Relaxed surfaces of AlAsTe (Pnma)

Miller indices refer to the conventional cell with roughly a = 7.3 Å, b = 4.0 Å, c = 11.6 Å. A slab's termination, or an adsorbate's site, needn't be the most stable one. Unless it was free, the lattice is the bulk crystal's, which may come from another functional.

A (001) slab (4 Al, 4 As and 4 Te atoms), relaxed in r2SCAN+rVV10:
12
Lattice="3.9412 0 0 0 7.2215 0 0 0 23.803" pbc="T T F"
Te 2.956 3.466 7.12
As 0.985 7.21 8.091
Al 0.985 4.792 8.288
Al 2.956 2.432 9.594
As 2.956 0.003 9.744
Te 0.985 3.76 10.765
Te 0.985 0.149 13.039
As 2.956 3.614 14.059
Al 2.956 6.043 14.209
Al 0.985 1.181 15.515
As 0.985 3.6 15.712
Te 2.956 7.077 16.683
